Relaxed structures: In0.8125Ga0.1875As/GaAs0.5Sb0.5 on In0.625Al0.375As(001)

Each layer is strained to the substrate's lattice, and an alloy is one quasirandom cell.

Bulk GaAs0.5Sb0.5, strained in its (001) plane (8 As, 16 Ga and 8 Sb atoms), relaxed in r2SCAN+rVV10:
32
Lattice="8.3835 0 0 0 8.3835 0 0 0 11.6621" pbc="T T T"
Ga 8.279 4.083 0.733
Ga 8.371 0.089 0.832
Ga 4.323 4.193 0.836
Ga 4.191 0.012 0.932
As 2.059 0.037 2.241
As 6.314 0.025 2.242
Sb 2.077 4.172 2.227
As 6.334 4.162 2.247
Ga 6.299 2.084 3.644
Ga 6.383 6.293 3.562
Ga 1.984 6.399 3.644
Ga 2.091 2 3.729
As 4.223 2.05 5.042
As 8.358 2.07 5.048
As 8.348 6.325 5.048
Sb 4.21 6.307 5.062
Ga 8.37 4.193 6.358
Ga 8.296 0.013 6.458
Ga 4.189 4.061 6.454
Ga 4.302 0.105 6.555
Sb 2.076 0.034 7.976
As 6.33 0.045 7.955
Sb 2.057 4.15 7.966
Sb 6.312 4.165 7.968
Ga 6.292 6.41 9.361
Ga 6.392 1.991 9.475
Ga 2.101 6.283 9.475
Ga 1.974 2.092 9.589
Sb 4.218 2.07 10.983
As 8.338 2.054 10.995
Sb 4.233 6.325 10.984
Sb 8.35 6.309 10.974

A superlattice of the two layers (38 As, 29 Ga, 19 In and 10 Sb atoms), relaxed in r2SCAN:
96
Lattice="8.3835 0 0 0 8.3835 0 0 0 35.7609" pbc="T T T"
Ga 4.216 4.145 0.721
In 8.362 4.207 0.657
In 8.328 8.369 0.74
In 4.236 0.06 0.768
As 2.18 4.175 2.11
As 2.093 0.011 2.248
As 6.207 4.268 2.211
As 6.276 8.291 2.389
In 2.129 6.243 3.734
In 2.12 2.137 3.764
In 6.268 2.139 3.783
Ga 6.242 6.231 3.76
As 8.288 6.262 5.166
As 0.008 2.102 5.293
As 4.276 6.186 5.283
As 4.189 2.196 5.375
Ga 4.212 4.21 6.792
In 8.373 4.216 6.806
In 8.366 8.345 6.801
In 4.206 8.362 6.796
As 2.204 4.207 8.241
As 6.187 4.194 8.268
As 2.108 8.373 8.363
As 6.274 8.38 8.389
In 2.144 2.141 9.892
In 6.249 2.138 9.9
In 2.142 6.246 9.889
In 6.245 6.246 9.898
As 8.381 2.118 11.419
As 0.005 6.262 11.393
As 4.19 6.186 11.526
As 4.206 2.202 11.556
Ga 4.213 4.216 13.011
In 8.366 4.206 13.003
In 4.199 8.367 12.993
In 8.372 8.366 12.953
As 2.196 4.197 14.436
As 6.193 4.288 14.521
As 2.085 8.381 14.518
As 6.294 8.276 14.559
In 2.129 2.12 16.037
In 6.254 2.088 15.994
Ga 6.273 6.287 16.021
In 2.109 6.264 16.052
As 8.363 2.097 17.544
As 4.303 6.3 17.534
As 8.272 6.274 17.501
As 4.214 2.084 17.631
Ga 8.353 0.003 18.894
Ga 4.304 4.216 18.91
Ga 8.285 4.18 18.867
Ga 4.22 8.362 18.963
As 6.311 0.005 20.326
Sb 2.084 4.208 20.34
As 6.312 4.18 20.343
As 2.07 8.374 20.287
Ga 6.299 2.083 21.723
Ga 6.364 6.292 21.676
Ga 2.088 1.984 21.779
Ga 1.999 6.409 21.771
As 4.215 2.046 23.132
As 8.363 2.064 23.134
Sb 4.211 6.314 23.201
As 8.344 6.327 23.156
Ga 8.373 4.187 24.466
Ga 8.294 0.015 24.57
Ga 4.185 4.053 24.572
Ga 4.298 0.116 24.678
Sb 2.071 0.038 26.105
As 6.33 0.05 26.079
Sb 2.053 4.148 26.097
Sb 6.315 4.161 26.092
Ga 6.292 6.413 27.497
Ga 6.393 1.988 27.613
Ga 2.097 6.286 27.615
Ga 1.97 2.09 27.731
As 8.335 2.043 29.144
Sb 4.219 2.069 29.126
Sb 4.232 6.331 29.132
Sb 8.348 6.32 29.131
Ga 8.271 4.075 30.536
Ga 4.326 4.191 30.645
Ga 8.375 0.097 30.686
Ga 4.187 0.02 30.757
Sb 2.069 4.161 32.022
As 6.297 0.037 32.094
As 2.077 0.056 32.111
As 6.335 4.156 32.065
Ga 6.383 6.284 33.392
Ga 6.279 2.103 33.517
Ga 1.988 6.369 33.455
Ga 2.112 2.045 33.611
As 8.352 2.069 34.898
Sb 4.203 6.224 34.878
As 8.359 6.318 34.852
As 4.231 2.172 34.972
